Relaxed structures: Pnnm NiSb2(010) on Pm-3n Nb3Au(100)

4 cells of NiSb2(010) on 3 of Nb3Au(100), with [100] along [010]; the film is strained by +1.4% and +0.6% in the plane and −0.5% along its normal. The learned potential PET-MAD placed the film on the substrate, for up to three pairs of terminations. DFT then relaxed up to 6 Å on each side of the interface, with the rest of the substrate held and the rest of the film rigid, and the same atoms of each slab alone.

The interface (15 Au, 45 Nb, 16 Ni and 32 Sb atoms), relaxed in r2SCAN+rVV10:
108
Lattice="5.2034 0 0 0 15.6101 0 0 0 38.4" pbc="T T F"
Au 2.603 2.583 7.269
Au 2.603 7.787 7.269
Au 2.603 12.99 7.269
Nb 1.238 5.186 7.385
Nb 3.96 5.188 7.391
Nb 1.238 10.39 7.385
Nb 3.96 10.392 7.391
Nb 1.238 15.593 7.385
Nb 3.96 15.595 7.391
Nb 0.001 2.594 8.408
Nb 0.001 7.797 8.408
Nb 0.001 13.001 8.408
Nb 2.601 1.298 9.821
Nb 2.598 3.907 9.814
Nb 2.601 6.502 9.821
Nb 2.598 9.11 9.814
Nb 2.601 11.705 9.821
Nb 2.598 14.313 9.814
Au 0.001 5.194 9.89
Au 0.001 10.397 9.89
Au 0.001 15.601 9.89
Nb 5.201 2.594 11.07
Nb 5.201 7.797 11.07
Nb 5.201 13.001 11.07
Nb 1.301 0 12.422
Nb 3.902 0 12.422
Au 2.602 2.602 12.422
Nb 1.301 5.203 12.422
Nb 3.902 5.203 12.422
Au 2.602 7.805 12.422
Nb 1.301 10.407 12.422
Nb 3.902 10.407 12.422
Au 2.602 13.008 12.422
Nb 5.199 2.636 13.693
Nb 5.199 7.772 13.694
Nb 5.181 13.009 13.708
Nb 2.623 1.292 14.931
Nb 2.624 9.117 14.928
Au 0.05 0.01 15
Nb 2.61 3.917 14.993
Nb 2.61 6.492 14.992
Au 0.05 10.396 14.998
Au 0.03 5.204 15.101
Nb 2.605 11.7 15.058
Nb 2.605 14.32 15.055
Nb 0.015 2.571 16.334
Nb 0.018 7.836 16.333
Nb 5.17 13.006 16.397
Au 2.607 2.546 17.432
Au 2.612 7.868 17.429
Nb 3.837 10.469 17.449
Nb 3.835 15.56 17.449
Au 2.494 13.014 17.587
Nb 3.947 5.206 17.653
Nb 1.11 0.088 17.784
Nb 1.224 5.209 17.846
Nb 1.113 10.323 17.783
Nb 5.148 2.785 19.023
Nb 5.148 7.636 19.02
Nb 5.116 13.03 19.042
Sb 2.576 3.43 19.963
Sb 2.575 6.996 19.963
Sb 2.611 11.245 19.99
Sb 2.613 14.788 19.992
Ni 1.248 1.29 20.867
Ni 1.133 5.212 20.945
Ni 1.246 9.134 20.867
Ni 1.24 13.017 21.176
Sb 5.026 11.046 21.811
Sb 5.028 14.989 21.814
Sb 5.065 3.213 21.864
Sb 5.064 7.21 21.863
Sb 2.409 1.283 23.168
Sb 2.388 5.212 23.174
Sb 2.409 9.141 23.167
Sb 2.464 13.017 23.326
Ni 3.846 3.25 24.064
Ni 3.846 7.175 24.064
Ni 3.879 11.055 24.109
Ni 3.88 14.98 24.11
Sb 0.119 1.305 24.934
Sb 0.096 5.213 24.943
Sb 0.119 9.12 24.934
Sb 0.121 13.017 24.953
Sb 2.68 3.261 26.345
Sb 2.68 7.164 26.345
Sb 2.68 11.066 26.345
Sb 2.68 14.969 26.345
Ni 1.239 1.31 27.201
Ni 1.239 5.212 27.201
Ni 1.239 9.115 27.201
Ni 1.239 13.017 27.201
Sb 5.01 3.261 28.033
Sb 5.01 7.163 28.033
Sb 5.01 11.066 28.033
Sb 5.01 14.968 28.033
Sb 2.211 1.304 29.628
Sb 2.211 5.207 29.628
Sb 2.211 9.109 29.628
Sb 2.211 13.012 29.628
Ni 3.776 3.254 30.146
Ni 3.776 7.156 30.146
Ni 3.776 11.059 30.146
Ni 3.776 14.961 30.146
Sb 4.954 1.303 31.213
Sb 4.954 5.205 31.213
Sb 4.954 9.108 31.213
Sb 4.954 13.01 31.213

The strained slab of Pnnm NiSb2(010) alone (16 Ni and 32 Sb atoms), relaxed in r2SCAN+rVV10:
48
Lattice="5.2034 0 0 0 15.6101 0 0 0 25.6" pbc="T T F"
Sb 2.331 3.279 7.268
Sb 2.331 7.182 7.267
Sb 2.331 11.084 7.268
Sb 2.331 14.987 7.268
Ni 1.135 1.328 8.293
Ni 1.136 5.231 8.293
Ni 1.135 9.133 8.293
Ni 1.136 13.036 8.293
Sb 4.798 3.28 8.83
Sb 4.798 7.183 8.83
Sb 4.798 11.085 8.83
Sb 4.798 14.988 8.83
Sb 2.424 1.33 10.386
Sb 2.424 5.232 10.386
Sb 2.424 9.135 10.386
Sb 2.424 13.038 10.386
Ni 3.84 3.281 11.255
Ni 3.84 7.184 11.255
Ni 3.84 11.087 11.255
Ni 3.84 14.989 11.255
Sb 0.091 1.331 12.097
Sb 0.091 5.233 12.097
Sb 0.091 9.136 12.097
Sb 0.091 13.038 12.097
Sb 2.676 3.282 13.495
Sb 2.676 7.185 13.495
Sb 2.676 11.087 13.495
Sb 2.676 14.99 13.495
Ni 1.235 1.331 14.35
Ni 1.235 5.233 14.35
Ni 1.235 9.136 14.35
Ni 1.235 13.038 14.35
Sb 5.007 3.282 15.183
Sb 5.007 7.184 15.183
Sb 5.007 11.087 15.183
Sb 5.007 14.989 15.183
Sb 2.208 1.325 16.778
Sb 2.208 5.228 16.778
Sb 2.208 9.13 16.778
Sb 2.208 13.033 16.778
Ni 3.773 3.275 17.296
Ni 3.773 7.177 17.296
Ni 3.773 11.08 17.296
Ni 3.773 14.982 17.296
Sb 4.951 1.324 18.362
Sb 4.951 5.226 18.362
Sb 4.951 9.129 18.362
Sb 4.951 13.031 18.362

The interface (15 Au, 45 Nb, 16 Ni and 32 Sb atoms), relaxed in r2SCAN+rVV10:
108
Lattice="5.2034 0 0 0 15.6101 0 0 0 38.4" pbc="T T F"
Nb 5.193 2.581 7.084
Nb 5.193 7.784 7.084
Nb 5.193 12.987 7.084
Au 0.007 5.185 8.12
Au 0.007 10.388 8.12
Au 0.007 15.592 8.12
Nb 2.603 1.326 8.304
Nb 2.607 3.86 8.298
Nb 2.603 6.529 8.304
Nb 2.607 9.064 8.298
Nb 2.603 11.732 8.304
Nb 2.607 14.267 8.298
Nb 0.004 2.588 9.507
Nb 0.004 7.791 9.507
Nb 0.004 12.995 9.507
Nb 1.302 5.195 10.789
Nb 3.904 5.197 10.787
Nb 1.302 10.398 10.789
Nb 3.904 10.4 10.787
Nb 1.302 15.602 10.789
Nb 3.904 15.604 10.787
Au 2.605 2.594 10.852
Au 2.605 7.797 10.852
Au 2.605 13.001 10.852
Nb 0 2.602 12.122
Nb 0 7.805 12.122
Nb 0 13.008 12.122
Au 0 0 13.423
Nb 2.602 1.301 13.423
Nb 2.602 3.903 13.423
Au 0 5.203 13.423
Nb 2.602 6.504 13.423
Nb 2.602 9.106 13.423
Au 0 10.407 13.423
Nb 2.602 11.708 13.423
Nb 2.602 14.309 13.423
Nb 0.023 2.607 14.727
Nb 0.021 7.8 14.728
Nb 5.116 13.007 14.66
Nb 1.409 5.203 15.841
Nb 3.818 10.431 15.989
Au 2.46 13.009 15.97
Nb 3.819 15.585 15.988
Nb 1.236 0.037 16.083
Au 2.639 2.56 16.065
Nb 3.993 5.206 16.074
Au 2.636 7.848 16.065
Nb 1.234 10.373 16.083
Nb 5.029 13.009 17.223
Nb 0.045 2.51 17.364
Nb 0.044 7.897 17.364
Au 0.493 5.204 18.329
Au 5.004 10.543 18.546
Au 5.004 15.476 18.545
Nb 2.943 3.848 18.569
Nb 2.941 6.561 18.57
Nb 2.419 11.711 18.558
Nb 2.419 14.308 18.558
Nb 2.425 1.294 18.886
Nb 2.427 9.116 18.886
Sb 5.025 1.986 20.136
Sb 5.028 8.421 20.135
Sb 4.893 13.011 20.056
Sb 4.49 5.206 20.636
Ni 3.467 15.036 20.95
Ni 3.467 10.99 20.951
Ni 3.24 3.212 21.296
Ni 3.241 7.202 21.295
Sb 2.108 13.013 21.751
Sb 2.024 1.179 21.985
Sb 1.822 5.207 22.018
Sb 2.025 9.235 21.984
Sb 4.572 11.085 23.276
Sb 4.572 14.94 23.276
Sb 4.503 3.196 23.5
Sb 4.503 7.218 23.5
Ni 0.799 1.258 24.236
Ni 0.8 9.157 24.236
Ni 0.813 13.013 24.161
Ni 0.753 5.207 24.295
Sb 2.276 11.102 25.064
Sb 2.276 14.923 25.064
Sb 2.192 3.243 25.151
Sb 2.192 7.171 25.15
Sb 4.826 1.305 26.505
Sb 4.826 5.207 26.505
Sb 4.826 9.11 26.505
Sb 4.826 13.012 26.505
Ni 3.385 3.255 27.361
Ni 3.385 7.158 27.361
Ni 3.385 11.06 27.361
Ni 3.385 14.963 27.361
Sb 1.953 1.304 28.193
Sb 1.953 5.207 28.193
Sb 1.953 9.109 28.193
Sb 1.953 13.012 28.193
Sb 4.357 3.25 29.788
Sb 4.357 7.152 29.788
Sb 4.357 11.055 29.788
Sb 4.357 14.957 29.788
Ni 0.719 1.297 30.306
Ni 0.719 5.199 30.306
Ni 0.719 9.102 30.306
Ni 0.719 13.005 30.306
Sb 1.897 3.248 31.373
Sb 1.897 7.151 31.373
Sb 1.897 11.054 31.373
Sb 1.897 14.956 31.373
